Relaxed point defects in Ta5Au (Cmmm)

Each is one defect in a periodic cell, named by the atoms that it adds and removes. Nearby atoms may have rearranged, and its site needn't be the most stable one. Unless it was free, the lattice is the bulk crystal's, which may come from another functional.

Co in place of one Au atom (Au7CoTa40), relaxed in PBEsol:
48
Lattice="-5.1295 -6.6852 -4.5766 -5.1295 6.6852 -4.5766 13.6787 0 0" pbc="T T T"
Ta -10.131 0.003 -9.095
Ta -6.931 0.003 -9.097
Ta -3.444 0.003 -9.133
Ta -6.893 -2.229 -6.858
Ta -3.453 -2.205 -6.86
Ta 0.003 -2.205 -6.866
Ta 3.521 -2.145 -6.868
Au -1.718 0.003 -6.859
Au 1.717 0.003 -6.886
Co 5.408 0.001 -6.856
Ta -6.893 2.235 -6.857
Ta -3.452 2.212 -6.861
Ta 0.003 2.211 -6.866
Ta 3.52 2.152 -6.868
Au -5.237 0.003 -6.842
Ta 3.528 0.003 -4.679
Ta -0.013 -4.451 -4.572
Ta 3.4 -4.471 -4.573
Ta 6.863 -4.5 -4.572
Ta -3.4 -4.432 -4.586
Ta 5.146 -2.254 -4.565
Ta -1.702 -2.195 -4.574
Ta 1.727 -2.204 -4.587
Ta 8.522 -2.209 -4.568
Ta -3.42 0.003 -4.559
Ta 0.009 0.003 -4.569
Ta 6.723 0.003 -4.601
Ta -1.702 2.2 -4.574
Ta 1.727 2.21 -4.586
Ta 8.523 2.216 -4.567
Ta 5.146 2.26 -4.564
Ta -3.4 4.438 -4.587
Ta -0.013 4.457 -4.572
Ta 3.4 4.478 -4.573
Ta 6.863 4.506 -4.572
Ta 6.837 -2.268 -2.278
Ta 0.018 -2.221 -2.285
Ta 3.428 -2.25 -2.294
Ta 10.244 -2.19 -2.287
Au 1.79 0.003 -2.348
Au 8.457 0.003 -2.316
Ta 0.017 2.227 -2.285
Ta 10.244 2.196 -2.287
Ta 3.428 2.256 -2.293
Ta 6.837 2.274 -2.278
Au -1.67 0.003 -2.248
Au 5.096 0.003 -2.241
Ta 10.229 0.003 -0.026
